Relaxed structures from a DFT study of these cases:
- the reaction Si* + H(Me2amd)(g) → Si(Me2amd)* + H* (on O) (Me2amd = N,N'-dimethylacetamidinate) at a top Si atom (originally bonded to 4 O) on amorphous SiO2 with 1.4 free OH per nm²
- a top Si atom (originally bonded to 4 O) carrying 1 Me2amd (the surface has 1 H on its O atoms; Me2amd = N,N'-dimethylacetamidinate) on amorphous SiO2 with 1.4 free OH per nm²

They can include metastable forms and reference structures, such as a clean host or a free molecule. Learned potentials proposed many of the starting structures, and made any amorphous part.

A slab (C4H18N2O58Si29), relaxed in r2SCAN+rVV10 with the first 34 atoms held:
111
Lattice="12.0481 0 0 -0.1842 12.0409 0 0 0 30" pbc="T T F"
H 6.495 8.504 6
H 1.397 2.37 6.221
H 5.891 4.253 6.189
H 11.44 11.547 6.235
O 0.269 11.591 6.618
O 0.771 2.226 6.933
O 8.161 3.645 7.092
H 10.633 4.226 7.212
Si 6.606 3.958 7.436
Si 6.571 8.685 7.449
Si 0.771 0.764 7.654
O 7.192 10.182 7.744
H 2.94 4.14 7.884
Si 9.444 3.98 8.027
O 5.941 2.668 8.148
O 7.549 7.546 8.092
O 5.076 8.57 8.086
O 2.237 0.405 8.21
O 6.488 5.182 8.481
O 9.145 0.083 8.704
O 11.695 0.874 8.784
O 9.067 5.368 8.81
O 3.884 10.753 8.875
O 9.703 2.679 8.951
Si 7.654 6.183 8.968
Si 7.948 10.878 9.001
Si 3.326 0.06 9.346
Si 10.2 1.178 9.301
Si 4.285 9.267 9.312
O 8.806 9.659 9.647
O 2.968 8.441 9.835
O 6.863 11.426 10.101
O 5.329 9.28 10.562
O 2.308 11.819 10.685
Si 3.018 4.31 9.357
O 4.463 1.147 9.637
Si 5.337 2.48 9.616
O 3.013 5.887 9.641
O 4.404 3.723 10.014
O 1.786 3.534 10.068
O 6.662 2.363 10.547
O 7.35 6.424 10.543
Si 2.834 7.069 10.719
O 10.348 1.069 10.883
Si 9.135 9.513 11.272
O 9.093 3.265 11.519
O 11.762 3.242 11.604
Si 1.341 3.36 11.631
O 1.514 6.854 11.592
Si 7.678 2.543 11.748
O 4.137 7.153 11.714
O 10.57 10.092 11.724
Si 7.054 11.6 11.695
Si 10.453 2.38 11.837
O 8.991 7.986 11.776
Si 7.689 7.039 11.997
Si 5.043 8.473 11.971
Si 1.983 0.339 12.12
O 7.994 10.364 12.085
O 8.132 0.944 12.19
O 1.984 1.958 12.162
O 0.286 11.895 12.446
O 1.798 4.609 12.505
O 6.461 7.956 12.548
O 5.741 11.917 12.578
O 6.912 3.167 12.985
O 4.289 9.465 12.987
Si 11.216 10.866 13.018
O 7.943 5.902 13.117
Si 1.257 6.137 13.119
O 2.86 11.794 13.192
O 10.308 1.782 13.309
O 11.706 5.806 13.392
H 3.79 5.248 13.642
O 1.425 7.683 13.824
Si 9.071 0.711 13.884
O 9.97 11.508 13.867
O -0.064 9.863 14.01
Si 3.605 10.574 13.95
Si 6.158 0.125 14.233
H 11.001 2.835 14.365
O 7.546 11.787 14.4
Si 7.147 2.788 14.555
Si 11.194 5.082 14.742
C 3.518 5.352 14.689
Si 8.059 5.596 14.716
Si 1.121 8.974 14.679
O 5.966 1.667 14.797
O 8.538 2.008 14.817
N 2.065 5.542 14.775
O 11.504 3.513 14.858
O 2.493 9.853 14.86
O 4.816 11.225 14.857
O 9.634 5.414 15.038
H 4.064 6.204 15.105
O 7.228 4.261 15.223
H 3.834 4.438 15.196
H 7.471 7.688 15.256
O 7.409 6.792 15.593
C 1.486 5.614 15.951
N 0.137 5.713 16.052
O 0.642 8.592 16.197
H 0.319 9.334 16.711
H 3.309 5.334 17.063
C 2.275 5.619 17.22
H 10.525 6.183 17.207
C 11.574 5.941 17.358
H 2.257 6.632 17.629
H -0.001 6.785 17.859
H 1.83 4.955 17.96
H 11.632 5.056 17.998

A slab (C4H18N2O58Si29), relaxed in r2SCAN+rVV10 with the first 34 atoms held:
111
Lattice="12.0481 0 0 -0.1842 12.0409 0 0 0 30" pbc="T T F"
H 6.495 8.504 6
H 1.397 2.37 6.221
H 5.891 4.253 6.189
H 11.44 11.547 6.235
O 0.269 11.591 6.618
O 0.771 2.226 6.933
O 8.161 3.645 7.092
H 10.633 4.226 7.212
Si 6.606 3.958 7.436
Si 6.571 8.685 7.449
Si 0.771 0.764 7.654
O 7.192 10.182 7.744
H 2.94 4.14 7.884
Si 9.444 3.98 8.027
O 5.941 2.668 8.148
O 7.549 7.546 8.092
O 5.076 8.57 8.086
O 2.237 0.405 8.21
O 6.488 5.182 8.481
O 9.145 0.083 8.704
O 11.695 0.874 8.784
O 9.067 5.368 8.81
O 3.884 10.753 8.875
O 9.703 2.679 8.951
Si 7.654 6.183 8.968
Si 7.948 10.878 9.001
Si 3.326 0.06 9.346
Si 10.2 1.178 9.301
Si 4.285 9.267 9.312
O 8.806 9.659 9.647
O 2.968 8.441 9.835
O 6.863 11.426 10.101
O 5.329 9.28 10.562
O 2.308 11.819 10.685
Si 3.034 4.316 9.358
O 4.467 1.143 9.638
Si 5.345 2.474 9.618
O 3.067 5.897 9.616
O 4.411 3.714 10.019
O 1.795 3.578 10.097
O 6.674 2.358 10.545
O 7.345 6.424 10.541
Si 2.832 7.062 10.702
O 10.362 1.073 10.882
Si 9.137 9.509 11.271
O 9.104 3.261 11.53
O 1.489 6.789 11.524
O 11.769 3.255 11.621
Si 7.689 2.534 11.749
Si 1.349 3.371 11.653
O 4.112 7.164 11.726
O 10.574 10.087 11.715
Si 7.061 11.598 11.695
Si 10.465 2.377 11.843
O 8.985 7.984 11.778
Si 7.679 7.041 11.995
Si 5.031 8.479 11.973
Si 1.989 0.338 12.124
O 7.996 10.359 12.084
O 8.147 0.938 12.187
O 1.986 1.959 12.162
O 6.449 7.954 12.546
O 0.298 11.883 12.457
O 1.8 4.601 12.568
O 5.752 11.918 12.583
O 6.919 3.154 12.987
O 4.288 9.477 12.988
Si 11.232 10.84 13.017
O 7.925 5.902 13.116
Si 1.262 6.156 13.094
O 2.874 11.806 13.195
O 10.328 1.77 13.312
O 11.71 5.871 13.414
H 3.804 5.579 13.693
O 1.534 7.704 13.722
Si 9.091 0.697 13.887
O 9.988 11.491 13.865
O -0.044 9.803 13.969
Si 3.61 10.583 13.96
Si 6.173 0.119 14.237
H 10.996 2.844 14.351
O 7.562 11.781 14.401
Si 7.161 2.776 14.556
Si 11.174 5.105 14.729
C 3.495 5.423 14.724
Si 8.038 5.597 14.714
Si 1.165 8.949 14.651
O 5.981 1.659 14.805
O 8.555 2.001 14.814
O 11.496 3.54 14.827
N 2.038 5.579 14.812
O 2.497 9.867 14.871
O 4.828 11.223 14.863
H 3.802 4.413 15.006
O 9.619 5.438 15.027
O 7.233 4.25 15.223
H 4.015 6.152 15.348
H 7.429 7.681 15.278
O 7.375 6.778 15.599
C 1.457 5.537 15.975
N 0.093 5.713 16.079
H 0.217 7.7 16.168
O 0.714 8.528 16.155
H 3.227 4.963 17.047
C 2.23 5.341 17.239
H 10.487 5.969 17.315
C 11.522 5.651 17.411
H 11.533 4.638 17.825
H 2.323 6.303 17.753
H 1.717 4.654 17.908
H -0.027 6.328 18.104

A slab (C4H18N2O58Si29), relaxed in r2SCAN+rVV10 with the first 34 atoms held:
111
Lattice="12.0481 0 0 -0.1842 12.0409 0 0 0 30" pbc="T T F"
H 6.495 8.504 6
H 1.397 2.37 6.221
H 5.891 4.253 6.189
H 11.44 11.547 6.235
O 0.269 11.591 6.618
O 0.771 2.226 6.933
O 8.161 3.645 7.092
H 10.633 4.226 7.212
Si 6.606 3.958 7.436
Si 6.571 8.685 7.449
Si 0.771 0.764 7.654
O 7.192 10.182 7.744
H 2.94 4.14 7.884
Si 9.444 3.98 8.027
O 5.941 2.668 8.148
O 7.549 7.546 8.092
O 5.076 8.57 8.086
O 2.237 0.405 8.21
O 6.488 5.182 8.481
O 9.145 0.083 8.704
O 11.695 0.874 8.784
O 9.067 5.368 8.81
O 3.884 10.753 8.875
O 9.703 2.679 8.951
Si 7.654 6.183 8.968
Si 7.948 10.878 9.001
Si 3.326 0.06 9.346
Si 10.2 1.178 9.301
Si 4.285 9.267 9.312
O 8.806 9.659 9.647
O 2.968 8.441 9.835
O 6.863 11.426 10.101
O 5.329 9.28 10.562
O 2.308 11.819 10.685
Si 3.019 4.31 9.357
O 4.463 1.147 9.637
Si 5.337 2.481 9.616
O 3.013 5.887 9.64
O 4.404 3.723 10.014
O 1.787 3.535 10.071
O 6.662 2.364 10.547
O 7.349 6.424 10.543
Si 2.833 7.069 10.719
O 10.351 1.069 10.883
Si 9.136 9.512 11.272
O 9.095 3.264 11.521
O 11.763 3.243 11.607
Si 1.342 3.361 11.633
O 1.513 6.852 11.591
Si 7.68 2.541 11.748
O 4.137 7.154 11.713
O 10.571 10.09 11.725
Si 7.056 11.6 11.695
Si 10.455 2.379 11.838
O 8.99 7.985 11.777
Si 7.687 7.039 11.997
Si 5.042 8.474 11.97
Si 1.984 0.339 12.121
O 7.995 10.364 12.084
O 8.134 0.943 12.188
O 1.983 1.957 12.163
O 1.802 4.608 12.509
O 6.46 7.958 12.549
O 0.29 11.89 12.451
O 5.742 11.916 12.579
O 6.914 3.163 12.987
O 4.286 9.466 12.984
Si 11.218 10.86 13.02
O 7.936 5.904 13.12
Si 1.255 6.136 13.119
O 2.865 11.799 13.192
O 10.31 1.778 13.309
O 11.702 5.81 13.388
H 3.808 5.395 13.659
O 1.435 7.679 13.825
Si 9.075 0.709 13.886
Si 3.606 10.576 13.949
O 9.974 11.505 13.87
O -0.064 9.851 14.009
Si 6.161 0.123 14.233
H 11.001 2.835 14.36
O 7.55 11.785 14.4
Si 7.15 2.784 14.557
Si 11.189 5.084 14.737
C 3.502 5.338 14.701
Si 8.054 5.594 14.719
Si 1.126 8.97 14.679
O 5.968 1.663 14.799
O 8.541 2.006 14.819
O 11.506 3.516 14.849
N 2.051 5.533 14.779
O 2.493 9.858 14.859
O 4.818 11.222 14.858
O 9.629 5.409 15.035
H 3.793 4.35 15.068
O 7.226 4.257 15.225
H 7.421 7.678 15.242
H 4.045 6.105 15.258
O 7.407 6.788 15.6
C 1.47 5.586 15.954
N 0.123 5.715 16.05
O 0.656 8.585 16.199
H 0.42 9.337 16.746
H 3.199 4.98 17.069
C 2.269 5.521 17.216
H 10.545 6.342 17.178
C 11.555 5.974 17.348
H 2.519 6.538 17.533
H 0.057 6.745 17.883
H 1.708 5.046 18.017
H 11.492 5.069 17.96

A slab (C4H18N2O58Si29), relaxed in r2SCAN+rVV10 with the first 34 atoms held:
111
Lattice="12.0481 0 0 -0.1842 12.0409 0 0 0 30" pbc="T T F"
H 6.495 8.504 6
H 1.397 2.37 6.221
H 5.891 4.253 6.189
H 11.44 11.547 6.235
O 0.269 11.591 6.618
O 0.771 2.226 6.933
O 8.161 3.645 7.092
H 10.633 4.226 7.212
Si 6.606 3.958 7.436
Si 6.571 8.685 7.449
Si 0.771 0.764 7.654
O 7.192 10.182 7.744
H 2.94 4.14 7.884
Si 9.444 3.98 8.027
O 5.941 2.668 8.148
O 7.549 7.546 8.092
O 5.076 8.57 8.086
O 2.237 0.405 8.21
O 6.488 5.182 8.481
O 9.145 0.083 8.704
O 11.695 0.874 8.784
O 9.067 5.368 8.81
O 3.884 10.753 8.875
O 9.703 2.679 8.951
Si 7.654 6.183 8.968
Si 7.948 10.878 9.001
Si 3.326 0.06 9.346
Si 10.2 1.178 9.301
Si 4.285 9.267 9.312
O 8.806 9.659 9.647
O 2.968 8.441 9.835
O 6.863 11.426 10.101
O 5.329 9.28 10.562
O 2.308 11.819 10.685
Si 3.018 4.31 9.357
O 4.463 1.147 9.637
Si 5.337 2.48 9.616
O 3.014 5.887 9.639
O 4.403 3.723 10.014
O 1.786 3.535 10.07
O 6.661 2.363 10.547
O 7.35 6.423 10.544
Si 2.834 7.069 10.718
O 10.349 1.07 10.883
Si 9.135 9.512 11.273
O 9.093 3.265 11.519
O 11.762 3.244 11.606
Si 1.341 3.361 11.632
O 1.513 6.852 11.588
Si 7.679 2.542 11.747
O 4.136 7.153 11.714
O 10.57 10.091 11.726
Si 7.055 11.6 11.695
Si 10.453 2.38 11.838
O 8.99 7.986 11.777
Si 7.688 7.039 11.998
Si 5.042 8.473 11.97
Si 1.983 0.34 12.12
O 7.994 10.364 12.085
O 8.133 0.944 12.188
O 1.984 1.958 12.163
O 0.287 11.893 12.448
O 1.799 4.609 12.508
O 6.46 7.956 12.548
O 5.741 11.916 12.578
O 6.913 3.165 12.986
O 4.286 9.465 12.986
Si 11.216 10.865 13.019
O 7.941 5.905 13.122
Si 1.255 6.139 13.115
O 2.861 11.796 13.192
O 10.307 1.782 13.309
O 11.707 5.805 13.393
H 3.786 5.222 13.649
O 1.42 7.687 13.817
Si 9.072 0.711 13.885
Si 3.605 10.576 13.949
O 9.971 11.508 13.868
O -0.066 9.862 14.015
Si 6.158 0.124 14.232
H 11.012 2.828 14.363
O 7.547 11.787 14.399
Si 7.147 2.785 14.556
Si 11.199 5.074 14.74
C 3.521 5.379 14.691
Si 8.061 5.589 14.72
Si 1.122 8.975 14.678
O 5.965 1.665 14.797
O 8.539 2.007 14.82
N 2.066 5.552 14.777
O 11.52 3.506 14.852
O 2.493 9.856 14.86
O 4.816 11.224 14.857
O 9.636 5.393 15.031
H 4.054 6.264 15.052
O 7.224 4.258 15.224
H 3.856 4.503 15.249
H 7.482 7.68 15.278
O 7.421 6.781 15.609
C 1.485 5.628 15.952
N 0.135 5.708 16.053
O 0.653 8.588 16.198
H 0.415 9.342 16.742
H 3.335 5.544 17.056
C 2.27 5.642 17.224
H 10.501 6.05 17.222
C 11.57 5.918 17.362
H 2.087 6.591 17.732
H -0.085 6.821 17.827
H 1.938 4.845 17.89
H 11.725 5.064 18.028
